Relaxed surfaces of Ni5Mn4Sb4 (P-43m)

Miller indices refer to the conventional cell with roughly a = 5.9 Å. A slab's termination, or an adsorbate's site, needn't be the most stable one. Unless it was free, the lattice is the bulk crystal's, which may come from another functional.

A (110) slab (8 Mn, 10 Ni and 8 Sb atoms, net moment 33.6 μB), relaxed in RPBE with the first 13 atoms held:
26
Lattice="6.0173 0 0 0 8.5097 0 0 0 20.6978" pbc="T T F"
Sb 1.472 2.122 5.776
Sb 1.472 6.387 5.776
Mn 4.442 2.131 5.941
Mn 4.442 6.378 5.941
Ni 2.923 0 5.985
Ni 2.987 4.255 5.992
Ni 5.99 4.255 5.975
Mn 1.52 0 7.995
Sb 4.488 0 7.982
Ni 0 2.127 8.017
Mn 1.52 4.255 8.04
Ni 0 6.382 8.017
Sb 4.488 4.255 8.053
Sb 1.56 2.138 10.109
Mn 4.479 2.188 10.145
Mn 4.479 6.322 10.145
Sb 1.56 6.372 10.109
Ni 3.058 0 10.152
Ni 5.879 0 10.213
Ni 3.014 4.255 10.169
Ni 5.96 2.089 12.061
Mn 1.358 4.255 12.13
Ni 5.96 6.421 12.061
Mn 1.505 0 12.21
Sb 4.464 4.255 12.382
Sb 4.452 0 12.482

A (110) slab with C added as an adsorbate (1 C, 8 Mn, 10 Ni and 8 Sb atoms, net moment 31.8 μB), relaxed in RPBE with the first 13 atoms held:
27
Lattice="6.0173 0 0 0 8.5097 0 0 0 20.6978" pbc="T T F"
Sb 4.452 0 5.769
Sb 4.451 4.255 5.832
Mn 1.497 0 5.953
Mn 1.371 4.255 6.028
Ni 5.951 2.095 6.104
Ni 5.951 6.415 6.104
Ni 0 0 8.053
Ni 3.009 0 8.053
Mn 4.497 2.15 8.053
Sb 1.529 2.163 8.053
Ni 3.009 4.255 8.053
Sb 1.529 6.347 8.053
Mn 4.497 6.36 8.053
Sb 4.526 4.255 10.055
Mn 1.559 0 10.212
Ni 0.015 2.095 10.152
Mn 1.421 4.255 10.199
Ni 0.015 6.414 10.152
Sb 4.521 0 10.298
Ni 2.951 4.255 12.179
Ni 3.036 0 12.27
Sb 1.571 2.055 12.339
Mn 4.669 2.327 12.349
Mn 4.669 6.182 12.349
Sb 1.57 6.454 12.339
Ni 0.434 4.255 12.812
C 4.65 4.255 12.886

A (110) slab with O added as an adsorbate (8 Mn, 10 Ni, 1 O and 8 Sb atoms, net moment 32.4 μB), relaxed in RPBE with the first 13 atoms held:
27
Lattice="6.0173 0 0 0 8.5097 0 0 0 20.6978" pbc="T T F"
Sb 4.452 0 5.769
Sb 4.451 4.255 5.832
Mn 1.497 0 5.953
Mn 1.371 4.255 6.028
Ni 5.951 2.095 6.104
Ni 5.951 6.415 6.104
Ni 0 0 8.053
Ni 3.009 0 8.053
Mn 4.497 2.15 8.053
Sb 1.529 2.163 8.053
Ni 3.009 4.255 8.053
Sb 1.529 6.347 8.053
Mn 4.497 6.36 8.053
Sb 4.523 4.257 10.045
Mn 1.556 0.003 10.21
Ni 0.013 2.094 10.164
Mn 1.439 4.257 10.18
Ni 0.014 6.421 10.163
Sb 4.517 0.002 10.294
Ni 2.934 4.259 12.108
Ni 3.041 0.006 12.277
Sb 1.591 2.069 12.314
Sb 1.594 6.451 12.314
Mn 4.627 2.407 12.388
Mn 4.627 6.113 12.388
Ni 0.435 4.261 12.732
O 4.626 4.26 13.258

A (110) slab with O added as an adsorbate (8 Mn, 10 Ni, 1 O and 8 Sb atoms, net moment 32.4 μB), relaxed in RPBE with the first 13 atoms held:
27
Lattice="6.0173 0 0 0 8.5097 0 0 0 20.6978" pbc="T T F"
Sb 4.452 0 5.769
Sb 4.451 4.255 5.832
Mn 1.497 0 5.953
Mn 1.371 4.255 6.028
Ni 5.951 2.095 6.104
Ni 5.951 6.415 6.104
Ni 0 0 8.053
Ni 3.009 0 8.053
Mn 4.497 2.15 8.053
Sb 1.529 2.163 8.053
Ni 3.009 4.255 8.053
Sb 1.529 6.347 8.053
Mn 4.497 6.36 8.053
Sb 4.555 4.252 10.073
Ni 0.024 2.113 10.193
Mn 1.584 4.252 10.199
Ni 0.024 6.389 10.194
Sb 4.452 8.506 10.165
Mn 1.469 8.505 10.276
Ni 3.251 4.248 12.231
Ni 5.896 4.249 12.198
Sb 1.602 2.213 12.333
Sb 1.603 6.284 12.334
Ni 2.932 8.504 12.271
Mn 4.764 1.806 12.603
Mn 4.765 6.693 12.604
O 4.579 8.505 13.312

A (110) slab with O added as an adsorbate (8 Mn, 10 Ni, 1 O and 8 Sb atoms, net moment 33.5 μB), relaxed in RPBE with the first 13 atoms held:
27
Lattice="6.0173 0 0 0 8.5097 0 0 0 20.6978" pbc="T T F"
Sb 1.472 2.122 5.776
Sb 1.472 6.387 5.776
Mn 4.442 2.131 5.941
Mn 4.442 6.378 5.941
Ni 2.923 0 5.985
Ni 2.987 4.255 5.992
Ni 5.99 4.255 5.975
Mn 1.52 0 7.995
Sb 4.488 0 7.982
Ni 0 2.127 8.017
Mn 1.52 4.255 8.04
Ni 0 6.382 8.017
Sb 4.488 4.255 8.053
Sb 1.56 6.321 9.999
Mn 4.529 2.117 10.137
Sb 1.586 2.222 10.148
Ni 2.997 0.007 10.153
Ni 3.077 4.277 10.188
Mn 4.507 6.42 10.176
Ni 0.271 0.009 10.49
Ni 0.004 2.154 12.087
Ni 5.968 6.372 12.116
Sb 4.558 4.23 12.329
Sb 4.544 0.058 12.396
Mn 1.635 4.472 12.425
Mn 1.883 7.913 12.503
O 1.523 6.198 13.287

A (110) slab (8 Mn, 10 Ni and 8 Sb atoms, net moment 33.6 μB), relaxed in RPBE with the first 13 atoms held:
26
Lattice="6.0173 0 0 0 8.5097 0 0 0 20.6978" pbc="T T F"
Sb 4.452 0 5.769
Sb 4.451 4.255 5.832
Mn 1.497 0 5.953
Mn 1.371 4.255 6.028
Ni 5.951 2.095 6.104
Ni 5.951 6.415 6.104
Ni 0 0 8.053
Ni 3.009 0 8.053
Mn 4.497 2.15 8.053
Sb 1.529 2.163 8.053
Ni 3.009 4.255 8.053
Sb 1.529 6.347 8.053
Mn 4.497 6.36 8.053
Sb 4.511 4.255 10.087
Mn 1.497 0 10.228
Ni 0.011 2.118 10.186
Mn 1.532 4.255 10.151
Ni 0.011 6.391 10.186
Sb 4.479 0 10.257
Ni 2.908 0 12.237
Ni 3.013 4.255 12.174
Ni 5.969 4.255 12.198
Mn 4.438 2.142 12.255
Mn 4.438 6.367 12.255
Sb 1.472 2.137 12.434
Sb 1.472 6.372 12.434
